Relaxed structures from a DFT study of these cases:
- tetrakis(dimethylamido)hafnium adsorbed on a full inhibitor layer of aniline (bound by aniline → C6H6N* + H*; 4.5 per nm²) on bare C54-TiSi2(001)
- the reaction Hf(NMe2)4 → C8H23HfN4* + H* (by C-H scission; Hf(NMe2)4 = tetrakis(dimethylamido)hafnium) at a full inhibitor layer of aniline (bound by aniline → C6H6N* + H*; 4.5 per nm²) on bare C54-TiSi2(001)
- the reaction [C6H6N]* + Hf(NMe2)4 → NMe2* + [C6H6N]Hf(NMe2)3 (Hf(NMe2)4 = tetrakis(dimethylamido)hafnium) at a full inhibitor layer of aniline (bound by aniline → C6H6N* + H*; 4.5 per nm²) on bare C54-TiSi2(001)
- the reaction Hf(NMe2)4 → Hf(NMe2)3* + NMe2* (Hf(NMe2)4 = tetrakis(dimethylamido)hafnium) at a full inhibitor layer of aniline (bound by aniline → C6H6N* + H*; 4.5 per nm²) on bare C54-TiSi2(001)
- tetrakis(dimethylamido)hafnium adsorbed on a full inhibitor layer of aniline (bound by aniline → C6H6N* + H*; 4.5 per nm²), less one molecule per cell, on bare C54-TiSi2(001)
- the reaction [C6H5N]H* + Hf(NMe2)4 → [C6H5N]Hf(NMe2)3* + HNMe2 (Hf(NMe2)4 = tetrakis(dimethylamido)hafnium) at a full inhibitor layer of aniline (bound by aniline → C6H6N* + H*; 4.5 per nm²), less one molecule per cell, on bare C54-TiSi2(001)
- the reaction Hf(NMe2)4 → Hf(NMe2)3* + NMe2* (Hf(NMe2)4 = tetrakis(dimethylamido)hafnium) at a full inhibitor layer of aniline (bound by aniline → C6H6N* + H*; 4.5 per nm²), less one molecule per cell, on bare C54-TiSi2(001)
- the reaction Hf(NMe2)4 → C8H23HfN4* + H* (by C-H scission; Hf(NMe2)4 = tetrakis(dimethylamido)hafnium) at a full inhibitor layer of aniline (bound by aniline → C6H6N* + H*; 4.5 per nm²), less one molecule per cell, on bare C54-TiSi2(001)

They can include metastable forms and reference structures, such as a clean host or a free molecule. Learned potentials proposed many of the starting structures, and made any amorphous part.

A slab (C36H42N6Si64Ti32), relaxed in r2SCAN+rVV10 with the first 48 atoms held:
180
Lattice="12.5473 0 0 -1.763 12.492 0 0 0 27.5" pbc="T T F"
Si 4.962 0.254 6
Ti 2.242 0.781 6
Si 12.07 1.307 6
Si 9.447 1.816 6
Ti 6.727 2.342 6
Si 4.008 2.869 6
Si 1.384 3.377 6
Ti 11.212 3.904 6
Si 8.493 4.43 6
Si 5.869 4.939 6
Ti 3.15 5.465 6
Si 0.43 5.992 6
Si 10.354 6.5 6
Ti 7.634 7.027 6
Si 4.915 7.553 6
Si 2.292 8.062 6
Ti -0.428 8.588 6
Si 9.4 9.115 6
Si 6.776 9.623 6
Ti 4.057 10.15 6
Si 1.338 10.676 6
Si -1.286 11.184 6
Ti 8.542 11.711 6
Si 5.822 12.238 6
Ti 0 0 8.127
Si 9.828 0.527 8.127
Si 7.204 1.035 8.127
Ti 4.485 1.562 8.127
Si 1.765 2.088 8.127
Si 11.689 2.596 8.127
Ti 8.97 3.123 8.127
Si 6.25 3.65 8.127
Si 3.627 4.158 8.127
Ti 0.907 4.684 8.127
Si 10.735 5.211 8.127
Si 8.112 5.719 8.127
Ti 5.392 6.246 8.127
Si 2.673 6.773 8.127
Si 0.049 7.281 8.127
Ti 9.877 7.808 8.127
Si 7.158 8.334 8.127
Si 4.534 8.842 8.127
Ti 1.815 9.369 8.127
Si -0.905 9.896 8.127
Si 9.019 10.404 8.127
Ti 6.299 10.931 8.127
Si 3.58 11.457 8.127
Si 0.956 11.965 8.127
Si 5.405 2.581 10.233
Ti 11.656 6.271 10.248
Si 3.592 0.476 10.266
Si 0.956 1.032 10.264
Ti 10.777 1.569 10.267
Si 8.091 2.04 10.259
Si 0.017 3.647 10.3
Si 9.869 4.167 10.285
Ti 7.163 4.69 10.303
Si 4.408 5.233 10.292
Si 1.811 5.737 10.318
Si 8.945 6.739 10.269
Si 6.294 7.306 10.297
Ti 3.58 7.808 10.266
Si 0.9 8.306 10.267
Si 10.799 8.833 10.278
Ti 8.095 9.376 10.326
Si 5.401 9.839 10.274
Si 2.73 10.425 10.275
Ti 0.028 10.925 10.284
Si 9.845 11.465 10.264
Si 7.239 11.985 10.288
Ti 4.546 12.46 10.288
Ti 2.697 3.14 10.357
Si 5.782 1.396 12.291
Si 3.223 1.652 12.321
Si 7.7 3.239 12.286
Si -0.629 4.916 12.278
Si 8.533 7.915 12.324
Si 3.173 9.245 12.325
Si 0.541 9.518 12.317
Si 5.104 11.041 12.328
Si 11.198 0.309 12.372
Si 10.273 2.914 12.358
Ti 5.046 3.872 12.408
Si 6.6 5.981 12.45
Si 4.069 6.484 12.374
Si 11.122 7.626 12.372
Ti 10.341 10.156 12.438
Si -0.489 12.207 12.393
Ti 0.448 2.29 12.467
Si 7.762 10.721 12.471
Ti 8.518 0.758 12.594
Ti 9.344 5.443 12.592
Ti 1.322 7.011 12.62
Ti 5.824 8.537 12.631
Ti 2.3 11.686 12.605
Si 2.547 4.359 12.717
H 0.283 5.554 13.365
H 11.786 1.218 13.609
H 6.13 4.886 13.632
H -1.133 11.304 13.613
H 8.76 10.247 13.703
H 3.817 3.982 13.751
N 1.456 3.571 14.046
H 0.804 4.293 14.355
N 9.138 5.254 14.537
N 8.527 0.629 14.575
N 1.497 7.236 14.57
N 5.787 8.775 14.587
N 2.46 11.757 14.556
H 9.092 4.249 14.708
H 2.281 7.877 14.708
H 5.865 9.786 14.704
H 3.155 12.483 14.744
H 6.568 2.432 14.804
H 7.483 12.436 14.807
H 1.152 1.055 14.962
H 9.302 7.885 14.981
H 0.41 10.09 14.961
H -0.77 5.897 15.171
H 5.708 6.174 15.204
C 1.975 3.016 15.283
C 7.919 1.04 15.742
C 1.678 1.708 15.651
C 6.884 1.991 15.741
C 8.952 5.904 15.747
C 1.09 6.795 15.816
C 5.537 8.228 15.83
C 2.056 11.224 15.766
H 2.874 4.871 15.897
C 9.061 7.297 15.859
C 0.946 10.369 15.862
C -0.091 6.057 16.001
C 5.517 6.84 16.037
C 2.641 3.851 16.179
H 8.568 4.083 16.833
H 2.777 7.678 16.822
H 5.298 10.143 16.791
C 2.013 1.245 16.918
C 6.271 2.38 16.92
H 5.462 3.098 16.872
C 8.663 5.163 16.906
C 1.879 7.081 16.945
C 5.305 9.066 16.937
H 3.586 12.234 16.896
C 8.312 0.508 16.988
C 2.73 11.569 16.951
H 7.349 12.266 17.016
C 8.883 7.92 17.084
H 8.967 9 17.146
H -0.344 9.243 17.142
C 0.513 9.906 17.094
H 1.775 0.225 17.195
C -0.426 5.577 17.26
C 5.302 6.324 17.303
H 11.203 5.016 17.381
H 5.334 5.25 17.443
C 2.952 3.391 17.45
C 2.641 2.089 17.823
C 6.669 1.85 18.143
C 8.494 5.794 18.126
C 7.698 0.911 18.163
H 3.426 4.066 18.154
C 1.528 6.607 18.195
C 8.603 7.178 18.226
C 5.073 8.537 18.196
C 2.294 11.098 18.177
C 1.178 10.271 18.263
C 0.38 5.838 18.362
C 5.079 7.16 18.392
H 2.89 1.728 18.814
H 8.267 5.2 19.004
H 2.161 6.843 19.043
H 4.888 9.208 19.027
H 8.027 0.485 19.104
H 6.182 2.156 19.061
H 2.828 11.388 19.076
H 8.459 7.672 19.179
H 0.836 9.9 19.221
H 0.106 5.46 19.339
H 4.919 6.744 19.38

A slab (C44H66HfN10Si64Ti32), relaxed in r2SCAN+rVV10 with the first 48 atoms held:
217
Lattice="12.5473 0 0 -1.763 12.492 0 0 0 30" pbc="T T F"
Si 4.962 0.254 6
Ti 2.242 0.781 6
Si 12.07 1.307 6
Si 9.447 1.816 6
Ti 6.727 2.342 6
Si 4.008 2.869 6
Si 1.384 3.377 6
Ti 11.212 3.904 6
Si 8.493 4.43 6
Si 5.869 4.939 6
Ti 3.15 5.465 6
Si 0.43 5.992 6
Si 10.354 6.5 6
Ti 7.634 7.027 6
Si 4.915 7.553 6
Si 2.292 8.062 6
Ti -0.428 8.588 6
Si 9.4 9.115 6
Si 6.776 9.623 6
Ti 4.057 10.15 6
Si 1.338 10.676 6
Si -1.286 11.184 6
Ti 8.542 11.711 6
Si 5.822 12.238 6
Ti 0 0 8.127
Si 9.828 0.527 8.127
Si 7.204 1.035 8.127
Ti 4.485 1.562 8.127
Si 1.765 2.088 8.127
Si 11.689 2.596 8.127
Ti 8.97 3.123 8.127
Si 6.25 3.65 8.127
Si 3.627 4.158 8.127
Ti 0.907 4.684 8.127
Si 10.735 5.211 8.127
Si 8.112 5.719 8.127
Ti 5.392 6.246 8.127
Si 2.673 6.773 8.127
Si 0.049 7.281 8.127
Ti 9.877 7.808 8.127
Si 7.158 8.334 8.127
Si 4.534 8.842 8.127
Ti 1.815 9.369 8.127
Si -0.905 9.896 8.127
Si 9.019 10.404 8.127
Ti 6.299 10.931 8.127
Si 3.58 11.457 8.127
Si 0.956 11.965 8.127
Ti 10.796 1.551 10.245
Si 5.419 2.583 10.232
Ti 3.559 7.829 10.218
Si 3.6 0.462 10.28
Si 0.973 1.017 10.261
Si 8.088 2.046 10.283
Si 0.045 3.632 10.296
Si 9.893 4.135 10.262
Ti 7.175 4.672 10.338
Si 4.399 5.278 10.312
Si 1.79 5.763 10.32
Ti 11.636 6.257 10.271
Si 8.899 6.783 10.264
Si 6.278 7.347 10.254
Si 0.871 8.305 10.281
Si 10.804 8.834 10.262
Ti 8.09 9.388 10.319
Si 5.393 9.847 10.268
Si 2.747 10.408 10.306
Ti 0.039 10.916 10.284
Si 9.856 11.462 10.273
Si 7.247 11.991 10.286
Ti 4.557 12.464 10.318
Ti 2.713 3.155 10.358
Si 5.772 1.431 12.324
Si 3.251 1.67 12.31
Si 10.231 2.824 12.317
Si -0.67 4.821 12.279
Si 6.498 6.061 12.319
Si 8.575 7.982 12.342
Si 0.577 9.541 12.341
Si 5.096 11.014 12.326
Si 11.184 0.351 12.4
Ti 5.012 3.864 12.375
Si 3.994 6.646 12.376
Si 11.044 7.503 12.44
Si 3.151 9.148 12.362
Ti 10.328 10.097 12.417
Si -0.52 12.171 12.377
Ti 0.513 2.269 12.468
Si 7.758 3.302 12.48
Ti 9.348 5.45 12.456
Si 7.777 10.76 12.466
Ti 8.517 0.75 12.597
Ti 5.834 8.559 12.619
Ti 2.281 11.677 12.628
Si 2.51 4.415 12.652
Ti 1.292 7.029 12.659
H 0.153 5.532 13.399
H 5.907 5.023 13.538
H 11.849 1.218 13.636
H 10.577 6.364 13.637
H -1.172 11.242 13.585
H 3.796 4.163 13.669
H 8.807 10.219 13.662
N 1.541 3.636 14.107
N 8.254 4.388 14.085
H 0.761 4.268 14.267
H 7.375 4.865 14.289
N 8.127 0.61 14.562
N 6.022 8.726 14.605
N 2.352 11.572 14.612
H 7.193 1.003 14.676
N 1.544 7.187 14.653
H 3.7 2.084 14.843
H 10.736 3.635 14.825
H -0.643 8.723 14.845
H 6.401 9.644 14.829
H 3.231 11.081 14.79
H 4.997 6.27 14.851
H 2.405 6.698 14.891
H 1.686 0.131 14.977
H 8.807 12.217 15.186
C 8.638 3.776 15.284
C 2.135 3.463 15.394
C 3.254 2.664 15.64
C 9.966 3.424 15.557
C 8.518 0.063 15.755
C 5.291 6.729 15.787
C 1.045 7.776 15.791
C 5.834 8.029 15.77
C -0.121 8.565 15.781
C 1.713 11.775 15.817
C 0.43 12.347 15.893
H 6.619 3.769 16.031
H 9.144 6.788 15.989
C 8.081 12.133 15.988
C 7.652 3.52 16.254
H 0.753 4.848 16.269
H 11.269 5.914 16.325
C 1.58 4.173 16.465
H 6.57 0.234 16.661
C 10.291 2.831 16.764
C 5.84 12.431 16.825
H 11.316 2.52 16.936
C 3.775 2.564 16.924
C 8.824 6.278 16.902
C -0.603 9.147 16.941
H 11.053 9.763 16.885
H 4.661 5.057 16.95
C 5.096 6.049 16.978
C 1.7 7.61 17.033
C 6.176 8.6 17.016
H 6.598 9.598 17.032
H 3.302 10.931 17.007
C 2.337 11.43 17.034
C 1.591 0.11 17.113
H 0.608 0.573 17.127
H 4.617 1.902 17.096
H 7.763 6.22 17.127
H 2.617 7.03 17.069
C 8.471 11.68 17.238
C 11.098 5.892 17.403
H 9.505 11.389 17.393
C 7.987 2.959 17.47
C 9.321 2.623 17.749
C 2.1 4.066 17.747
N 9.672 5.767 17.703
H 11.639 5.04 17.826
H 11.488 6.806 17.853
C 3.2 3.249 17.987
C 6.239 11.974 18.069
H 7.205 2.745 18.188
C 5.42 6.633 18.202
C 5.956 7.921 18.204
C 1.205 8.19 18.189
C 0.045 8.961 18.16
C 7.565 11.61 18.298
C 1.734 11.705 18.25
C 0.477 12.303 18.306
H 9.567 2.026 18.621
H 1.658 4.646 18.55
H -0.3 2.995 18.84
H 5.504 11.897 18.866
H 3.606 3.151 18.987
H 5.239 6.101 19.128
H 1.747 8.052 19.12
H 6.202 8.41 19.141
H -0.321 9.445 19.057
H 2.243 11.426 19.167
H 1.773 0.027 19.259
H 7.882 11.251 19.27
Hf 9.542 4.675 19.645
H 8.468 7.381 19.59
H 9.96 8.325 19.587
H 11.87 1.608 19.873
C 12.046 2.696 19.869
C 9.363 7.612 20.176
H 8.085 2.228 20.33
H 6.383 2.701 20.431
H 0.417 2.88 20.445
N 10.923 3.419 20.422
N 7.76 4.308 20.546
N 10.123 6.412 20.483
H -0.572 7.397 20.7
C 7.392 2.928 20.807
H 5.849 5.044 21.047
H 7.138 6.253 21.05
H 9.033 8.121 21.092
C 6.908 5.214 21.285
C 11.312 6.717 21.252
H -0.682 5.804 21.471
C 10.715 3.086 21.823
H 7.397 2.707 21.885
H 10.526 2.012 21.962
H 9.86 3.634 22.233
H 11.054 7.206 22.202
H 11.594 3.35 22.428
H 7.021 5.078 22.372

A slab (C36H42N6Si64Ti32), relaxed in r2SCAN+rVV10 with the first 48 atoms held:
180
Lattice="12.5473 0 0 -1.763 12.492 0 0 0 27.5" pbc="T T F"
Si 4.962 0.254 6
Ti 2.242 0.781 6
Si 12.07 1.307 6
Si 9.447 1.816 6
Ti 6.727 2.342 6
Si 4.008 2.869 6
Si 1.384 3.377 6
Ti 11.212 3.904 6
Si 8.493 4.43 6
Si 5.869 4.939 6
Ti 3.15 5.465 6
Si 0.43 5.992 6
Si 10.354 6.5 6
Ti 7.634 7.027 6
Si 4.915 7.553 6
Si 2.292 8.062 6
Ti -0.428 8.588 6
Si 9.4 9.115 6
Si 6.776 9.623 6
Ti 4.057 10.15 6
Si 1.338 10.676 6
Si -1.286 11.184 6
Ti 8.542 11.711 6
Si 5.822 12.238 6
Ti 0 0 8.127
Si 9.828 0.527 8.127
Si 7.204 1.035 8.127
Ti 4.485 1.562 8.127
Si 1.765 2.088 8.127
Si 11.689 2.596 8.127
Ti 8.97 3.123 8.127
Si 6.25 3.65 8.127
Si 3.627 4.158 8.127
Ti 0.907 4.684 8.127
Si 10.735 5.211 8.127
Si 8.112 5.719 8.127
Ti 5.392 6.246 8.127
Si 2.673 6.773 8.127
Si 0.049 7.281 8.127
Ti 9.877 7.808 8.127
Si 7.158 8.334 8.127
Si 4.534 8.842 8.127
Ti 1.815 9.369 8.127
Si -0.905 9.896 8.127
Si 9.019 10.404 8.127
Ti 6.299 10.931 8.127
Si 3.58 11.457 8.127
Si 0.956 11.965 8.127
Ti 10.787 1.556 10.243
Si 5.403 2.597 10.237
Ti 11.656 6.263 10.233
Ti 3.567 7.825 10.208
Si 3.598 0.464 10.264
Si 0.962 1.021 10.264
Si 8.081 2.059 10.291
Si 0.025 3.647 10.318
Si 9.895 4.149 10.266
Si 4.394 5.267 10.307
Si 1.804 5.763 10.304
Si 8.926 6.765 10.26
Si 6.288 7.342 10.26
Si 0.887 8.315 10.287
Si 10.805 8.832 10.261
Ti 8.1 9.375 10.332
Si 5.399 9.832 10.26
Si 2.746 10.401 10.3
Ti 0.032 10.916 10.289
Si 9.856 11.464 10.277
Si 7.243 11.98 10.287
Ti 4.549 12.464 10.334
Ti 2.699 3.157 10.368
Ti 7.181 4.675 10.357
Si 5.805 1.474 12.328
Si 3.273 1.663 12.294
Si 10.222 2.844 12.302
Si -0.694 4.914 12.295
Si 6.454 6.054 12.341
Si 11.089 7.584 12.333
Si 8.537 7.905 12.348
Si 5.121 10.989 12.318
Si 11.16 0.342 12.389
Ti 4.985 3.877 12.398
Si 3.961 6.622 12.36
Si 3.158 9.147 12.356
Si 0.55 9.537 12.365
Ti 10.347 10.125 12.427
Si -0.475 12.201 12.396
Ti 0.482 2.274 12.47
Si 7.749 3.31 12.535
Ti 9.315 5.431 12.469
Si 7.773 10.739 12.484
Ti 8.496 0.751 12.587
Ti 5.813 8.539 12.648
Ti 2.31 11.672 12.596
Si 2.474 4.391 12.713
Ti 1.284 6.996 12.655
H 0.198 5.547 13.402
H 11.836 1.175 13.616
H 5.887 5.051 13.573
H -1.207 11.316 13.577
H 3.744 4.09 13.727
H 8.817 10.224 13.662
N 1.426 3.56 14.087
N 8.26 4.39 14.098
H 0.697 4.236 14.3
H 7.422 4.92 14.334
N 8.126 0.724 14.542
N 2.65 11.604 14.529
N 1.341 7.213 14.619
N 5.921 8.556 14.619
H 3.667 11.668 14.62
H 7.357 1.361 14.743
H 3.426 1.743 14.739
H 10.76 3.497 14.77
H 4.452 6.314 14.794
H 11.268 6.651 14.831
H 2.266 7.567 14.864
H 6.432 9.399 14.888
H 8.69 12.023 15.043
C 8.719 3.863 15.346
H 0.104 11.704 15.28
C 1.913 3.154 15.379
C 2.947 2.239 15.575
C 10.022 3.419 15.559
C 8.496 0.106 15.721
C 4.871 6.652 15.735
C 2.132 11.159 15.734
C -0.75 6.71 15.775
C 0.62 7.03 15.783
C 5.645 7.826 15.761
C 7.988 11.983 15.867
C 0.763 11.264 16.019
H 6.795 4.189 16.26
C 7.807 3.822 16.409
H 0.494 4.437 16.371
C 1.3 3.722 16.501
H 4.036 10.502 16.503
H 6.656 0.571 16.738
C 2.979 10.619 16.719
C 7.63 0.098 16.83
C 10.391 2.898 16.795
H 4.006 5.034 16.834
C 3.366 1.92 16.861
H 11.403 2.539 16.936
C 4.615 5.931 16.893
H 10.058 6.224 16.92
H 4.158 1.191 16.989
C 11.111 6.479 16.958
C 1.258 7.145 17.032
C 6.135 8.249 17.012
H 2.311 7.401 17.062
H 6.728 9.157 17.062
C 8.359 11.402 17.07
H 9.337 10.941 17.154
C 0.27 10.874 17.253
H -0.789 10.983 17.459
C 8.194 3.34 17.649
C 9.486 2.861 17.845
C 1.713 3.388 17.782
C 2.757 2.49 17.971
C 2.475 10.237 17.952
C 6.244 12.009 18.029
C 5.113 6.361 18.119
C -0.784 6.568 18.184
C 0.567 6.91 18.206
C 5.871 7.529 18.165
C 1.118 10.368 18.233
C 7.496 11.415 18.163
H 7.476 3.325 18.461
H 1.214 3.847 18.628
H 3.15 9.815 18.69
H 9.782 2.458 18.805
H 5.553 12.021 18.864
H 3.083 2.225 18.969
H 4.907 5.799 19.022
H 11.224 6.384 19.105
H 6.261 7.888 19.111
H 7.793 10.963 19.102
H 1.091 6.997 19.152
H 0.724 10.064 19.194

A slab (C44H66HfN10Si64Ti32), relaxed in r2SCAN+rVV10 with the first 48 atoms held:
217
Lattice="12.5473 0 0 -1.763 12.492 0 0 0 30" pbc="T T F"
Si 4.962 0.254 6
Ti 2.242 0.781 6
Si 12.07 1.307 6
Si 9.447 1.816 6
Ti 6.727 2.342 6
Si 4.008 2.869 6
Si 1.384 3.377 6
Ti 11.212 3.904 6
Si 8.493 4.43 6
Si 5.869 4.939 6
Ti 3.15 5.465 6
Si 0.43 5.992 6
Si 10.354 6.5 6
Ti 7.634 7.027 6
Si 4.915 7.553 6
Si 2.292 8.062 6
Ti -0.428 8.588 6
Si 9.4 9.115 6
Si 6.776 9.623 6
Ti 4.057 10.15 6
Si 1.338 10.676 6
Si -1.286 11.184 6
Ti 8.542 11.711 6
Si 5.822 12.238 6
Ti 0 0 8.127
Si 9.828 0.527 8.127
Si 7.204 1.035 8.127
Ti 4.485 1.562 8.127
Si 1.765 2.088 8.127
Si 11.689 2.596 8.127
Ti 8.97 3.123 8.127
Si 6.25 3.65 8.127
Si 3.627 4.158 8.127
Ti 0.907 4.684 8.127
Si 10.735 5.211 8.127
Si 8.112 5.719 8.127
Ti 5.392 6.246 8.127
Si 2.673 6.773 8.127
Si 0.049 7.281 8.127
Ti 9.877 7.808 8.127
Si 7.158 8.334 8.127
Si 4.534 8.842 8.127
Ti 1.815 9.369 8.127
Si -0.905 9.896 8.127
Si 9.019 10.404 8.127
Ti 6.299 10.931 8.127
Si 3.58 11.457 8.127
Si 0.956 11.965 8.127
Ti 10.75 1.574 10.234
Si 6.317 7.325 10.249
Ti 3.603 7.806 10.199
Si 10.78 8.868 10.208
Ti 0.01 10.93 10.222
Si 3.567 0.516 10.273
Si 0.909 1.043 10.323
Si 8.046 2.083 10.272
Si 5.414 2.652 10.263
Si -0.037 3.619 10.293
Si 9.889 4.156 10.289
Ti 7.184 4.706 10.292
Si 1.869 5.754 10.291
Ti -0.862 6.221 10.295
Si 8.975 6.732 10.264
Si 0.886 8.343 10.299
Ti 8.092 9.38 10.31
Si 5.399 9.862 10.292
Si 2.766 10.376 10.265
Si 9.837 11.481 10.262
Si 7.213 12.002 10.273
Si 4.444 5.256 10.365
Ti 4.519 12.455 10.366
Ti 2.671 3.148 10.531
Si 11.195 7.703 12.218
Si 11.077 0.283 12.311
Si 5.708 1.477 12.284
Si 10.276 2.909 12.331
Si 7.738 3.291 12.336
H 3.35 3.377 12.264
Si 8.629 7.944 12.301
Si 3.24 9.103 12.297
Si 0.581 9.67 12.348
Si 6.676 6.084 12.35
Si 4.044 6.614 12.435
Ti 10.32 10.132 12.38
Si 7.709 10.775 12.393
Si -0.309 12.128 12.376
Si -0.515 4.858 12.48
Ti 2.355 11.677 12.45
Ti 8.487 0.794 12.568
Si 3.116 1.524 12.553
Ti 5.107 4 12.613
Si 1.903 4.651 12.557
Ti 9.462 5.477 12.614
Ti 1.302 7.16 12.641
Ti 5.935 8.592 12.597
Si 4.951 11.017 12.572
Ti 0.335 2.285 12.747
H -1.233 11.396 13.461
H 11.75 0.911 13.585
H 6.311 5.092 13.572
H 8.795 10.241 13.594
H 11.193 5.36 13.709
N 3.961 11.59 14.085
H 6.043 0.046 14.268
C 3.298 1.988 14.516
C 2.387 4.292 14.472
N 8.94 5.582 14.534
H 10.872 7.627 14.503
N 6.449 8.788 14.547
N 8.574 0.585 14.551
C 2.128 2.86 14.619
N 1.009 7.374 14.607
N 0.883 2.368 14.718
C 4.644 2.561 14.681
H 8.29 6.352 14.673
H 6.846 9.717 14.655
H 7.291 12.183 14.652
C 3.725 4.787 14.78
H 3.802 8.933 14.823
H 1.592 4.889 14.908
H 0.844 0.235 14.996
H 3.16 1.012 14.987
H 5.434 1.9 15.002
C 4.789 3.917 14.984
H 1.96 7.33 14.982
H 10.3 3.316 15.057
H 3.798 5.815 15.101
H 5.555 6.4 15.073
H 9.975 11.024 15.094
H 7.362 2.864 15.171
H 5.722 4.276 15.396
C 11.325 7.915 15.441
H -0.194 10.424 15.399
C 3.757 11.013 15.38
C 0.161 7.777 15.626
C 3.704 9.644 15.633
H 11.169 0.103 15.709
C 8.245 1.023 15.819
C 9.276 5.075 15.775
C 6.412 8.2 15.789
C 9.988 3.877 15.934
H -0.082 4.651 15.909
C 10.101 11.771 15.887
N -1.075 12.294 15.91
C 7.552 2.225 16.026
C 5.854 6.927 15.966
H 0.94 11.681 15.954
C -0.051 11.252 16.098
H 5.487 0.465 16.3
H 9.433 8.462 16.251
C 10.491 8.351 16.458
C 3.663 11.889 16.465
H 1.149 5.656 16.715
H 8.316 6.679 16.827
H 7.33 9.846 16.83
H 9.856 11.296 16.832
H 7.376 11.834 16.814
C 0.336 4.937 16.874
C 8.862 5.754 16.933
C 0.641 8.044 16.923
C 6.873 8.868 16.94
C 3.632 9.183 16.938
C 8.586 0.264 16.952
Hf 0.938 1.814 17.122
H 3.581 3.169 17.13
H 1.692 7.912 17.125
H 3.691 8.118 17.118
H -0.093 10.854 17.108
C 10.232 3.374 17.201
C 5.676 6.389 17.231
H 10.696 2.398 17.311
C 7.16 2.603 17.298
H 5.201 5.419 17.338
H 6.644 3.546 17.436
H -0.45 5.465 17.431
H 4.736 1.933 17.644
N 0.836 3.798 17.596
C 10.986 8.607 17.729
C 3.572 11.418 17.763
C 3.797 2.43 17.906
N 2.707 1.486 18.046
C -0.199 8.429 17.953
C 3.561 10.055 18.014
C 8.202 0.653 18.223
C 9.14 5.263 18.192
C 6.713 8.319 18.201
C 9.818 4.061 18.337
C 7.467 1.819 18.406
C 6.092 7.083 18.364
H -1.463 11.439 18.387
H 10.321 8.908 18.531
N 12.376 0.999 18.648
H 3.56 12.129 18.576
H 2.19 4.972 18.724
H 3.973 2.981 18.843
C 1.363 4.259 18.87
H 0.222 8.602 18.938
H 3.53 9.675 19.028
H 9.464 11.749 19.033
C 10.51 12.099 19.034
H 8.463 0.031 19.072
H 8.804 5.814 19.064
H 7.061 8.87 19.068
H 0.622 12.215 19.176
C 2.833 0.713 19.272
H 9.98 3.652 19.322
H 7.163 2.131 19.398
H 0.584 4.786 19.442
H 5.951 6.661 19.351
H 3.885 0.568 19.531
H 11.875 2.856 19.496
H 1.728 3.432 19.482
C 11.793 1.796 19.713
H 10.728 1.555 19.849
H 2.359 1.218 20.127
H -1.657 11.953 20.056
H 12.296 1.596 20.672
